Relaxed structures from a DFT study of F at the Σ5 (001) twist grain boundary in bcc Mo

They can include metastable forms and reference structures, such as a clean host or a free molecule. Learned potentials proposed many of the starting structures, and made any amorphous part.

A slab (FMo164), relaxed in r2SCAN with the first 32 atoms held:
165
Lattice="9.9636 0 0 0 9.9636 0 0 0 38.3" pbc="T T F"
Mo 6.091 0.108 15.738
Mo 8.925 0.887 15.743
Mo 5.013 2.987 15.703
Mo 1.109 5.09 15.738
Mo 3.943 5.869 15.743
Mo 0.031 7.969 15.703
Mo 1.841 2.189 15.95
Mo 8.189 3.787 15.952
Mo 6.823 7.171 15.95
Mo 3.207 8.769 15.952
Mo 3.747 1.057 17.239
Mo 6.282 4.921 17.241
Mo 8.729 6.039 17.239
Mo 1.3 9.903 17.241
Mo 6.525 2.136 17.725
Mo 3.495 3.86 17.706
Mo 1.543 7.118 17.725
Mo 8.477 8.842 17.706
Mo 9.441 1.721 18.032
Mo 0.591 4.265 18.031
Mo 4.458 6.703 18.032
Mo 5.572 9.247 18.031
Mo 1.653 2.368 19.405
Mo 8.374 3.621 19.4
Mo 6.635 7.35 19.405
Mo 3.392 8.603 19.4
Mo 7.506 0.505 19.589
Mo 4.61 1.551 19.585
Mo 5.417 4.436 19.588
Mo 2.524 5.487 19.589
Mo 9.592 6.533 19.585
Mo 0.435 9.418 19.588
F 0.546 1.506 4.752
Mo 9.205 1.228 6.425
Mo 1.837 1.78 6.428
Mo 5.139 3.218 6.498
Mo 7.888 3.805 6.513
Mo 1.14 5.223 6.505
Mo 3.898 5.757 6.5
Mo 7.138 7.203 6.505
Mo 9.882 7.748 6.506
Mo 3.152 9.162 6.512
Mo 5.893 9.754 6.498
Mo 4.029 1.008 7.93
Mo 7.005 1.994 7.926
Mo 3.009 3.954 7.93
Mo 6.018 5.003 7.944
Mo 2.04 6.996 7.946
Mo 5.014 7.968 7.939
Mo 8.023 9.013 7.931
Mo 1.037 0.006 7.96
Mo 0.032 3.001 7.955
Mo 8.994 5.971 7.952
Mo 6.018 0.013 9.534
Mo 9.001 1.003 9.533
Mo 2.032 1.997 9.546
Mo 5.014 2.995 9.53
Mo 1.033 4.995 9.537
Mo 4.022 5.98 9.538
Mo 0.033 7.975 9.533
Mo 7.997 3.986 9.556
Mo 7.009 6.986 9.551
Mo 3.035 8.979 9.556
Mo 1.035 0.005 11.111
Mo 4.018 1.003 11.107
Mo 7.006 2.002 11.096
Mo 0.036 2.995 11.099
Mo 3.027 3.988 11.095
Mo 6.018 4.988 11.109
Mo 8.997 5.983 11.112
Mo 2.028 6.983 11.098
Mo 5.017 7.977 11.097
Mo 8.007 8.971 11.097
Mo 6.01 0.013 12.673
Mo 9.004 0.992 12.673
Mo 2.017 1.999 12.719
Mo 5.018 2.996 12.663
Mo 8.015 3.982 12.721
Mo 1.03 4.996 12.673
Mo 4.02 5.971 12.674
Mo 7 6.985 12.721
Mo 0.033 7.973 12.664
Mo 3.034 8.968 12.72
Mo 7.006 2.015 14.23
Mo 0.034 2.991 14.223
Mo 3.026 3.968 14.229
Mo 2.024 6.997 14.23
Mo 5.016 7.972 14.223
Mo 8.008 8.948 14.231
Mo 1.073 0.013 14.26
Mo 3.978 0.987 14.259
Mo 6.052 4.991 14.261
Mo 8.96 5.97 14.261
Mo 2.52 0.503 21.051
Mo 9.499 1.536 21.055
Mo 6.524 2.493 21.066
Mo 3.497 3.496 21.064
Mo 0.526 4.454 21.054
Mo 7.502 5.485 21.051
Mo 4.517 6.518 21.054
Mo 1.542 7.475 21.066
Mo 8.479 8.477 21.064
Mo 5.508 9.436 21.055
Mo 1.524 2.487 22.621
Mo 8.496 3.502 22.622
Mo 6.506 7.469 22.621
Mo 3.514 8.484 22.622
Mo 7.499 0.504 22.658
Mo 4.513 1.501 22.658
Mo 5.505 4.489 22.658
Mo 2.518 5.486 22.658
Mo 9.495 6.483 22.658
Mo 0.523 9.471 22.658
Mo 2.515 0.502 24.197
Mo 9.491 1.505 24.197
Mo 6.506 2.497 24.196
Mo 3.512 3.49 24.203
Mo 0.525 4.489 24.196
Mo 7.497 5.484 24.197
Mo 4.509 6.487 24.197
Mo 1.524 7.479 24.196
Mo 8.494 8.472 24.203
Mo 5.507 9.471 24.197
Mo 7.495 0.507 25.804
Mo 4.515 1.502 25.803
Mo 1.521 2.496 25.782
Mo 8.49 3.491 25.796
Mo 5.504 4.487 25.803
Mo 2.513 5.489 25.805
Mo 9.497 6.483 25.803
Mo 6.503 7.478 25.782
Mo 3.508 8.473 25.796
Mo 0.523 9.469 25.803
Mo 2.513 0.494 27.345
Mo 9.479 1.501 27.342
Mo 6.501 2.497 27.318
Mo 3.521 3.492 27.345
Mo 0.522 4.5 27.342
Mo 7.495 5.476 27.345
Mo 4.497 6.483 27.342
Mo 1.519 7.478 27.318
Mo 8.503 8.473 27.345
Mo 5.504 9.482 27.341
Mo 1.517 2.495 28.9
Mo 6.499 7.477 28.9
Mo 7.475 0.513 28.982
Mo 4.516 1.521 28.984
Mo 8.483 3.474 28.983
Mo 5.522 4.48 28.982
Mo 2.493 5.495 28.982
Mo 9.498 6.503 28.984
Mo 3.501 8.456 28.983
Mo 0.54 9.462 28.982
Mo 6.5 2.498 30.324
Mo 1.517 7.48 30.324
Mo 2.525 0.634 30.422
Mo 9.616 1.486 30.421
Mo 3.379 3.508 30.424
Mo 0.505 4.361 30.42
Mo 7.508 5.616 30.423
Mo 4.635 6.468 30.421
Mo 8.361 8.489 30.424
Mo 5.487 9.342 30.42
Mo 1.516 2.499 31.806
Mo 6.497 7.48 31.806
